Relaxed crystal structures

Na2IrC2 (P-3m1), relaxed in r2SCAN:
{"group": "P-3m1", "cell": {"a": 4.638, "c": 5.096}, "sites": [["Ir", "1a", 0, 0, 0], ["C", "2c", 0, 0, 0.3724], ["Na", "2d", "1/3", "2/3", 0.2453]]}

SrLaC3 (I213), relaxed in r2SCAN:
{"group": "I2_13", "cell": {"a": 8.92}, "sites": [["La", "8a", 0.053, 0.053, 0.053], ["Sr", "8a", 0.3059, 0.3059, 0.3059], ["C", "12b", 0.3027, 0, 0.25], ["C", "12b", 0.4479, 0, 0.25]]}

Ca4LaC2 (I4/mmm), relaxed in r2SCAN:
{"group": "I4/mmm", "cell": {"a": 3.852, "c": 29.72}, "sites": [["La", "2a", 0, 0, 0], ["C", "4e", 0, 0, 0.4779], ["Ca", "4e", 0, 0, 0.3968], ["Ca", "4e", 0, 0, 0.2015]]}

Ca5LaC2 (P4/nmm), relaxed in r2SCAN:
{"group": "P4/nmm", "origin": 2, "cell": {"a": 3.916, "c": 34.843}, "sites": [["La", "2c", 0.25, 0.25, 0.0425], ["C", "2c", 0.25, 0.25, 0.9709], ["C", "2c", 0.25, 0.25, 0.9335], ["Ca", "2c", 0.25, 0.25, 0.8639], ["Ca", "2c", 0.25, 0.25, 0.2182], ["Ca", "2c", 0.25, 0.25, 0.7012], ["Ca", "2c", 0.25, 0.25, 0.3793], ["Ca", "2c", 0.25, 0.25, 0.5402]]}
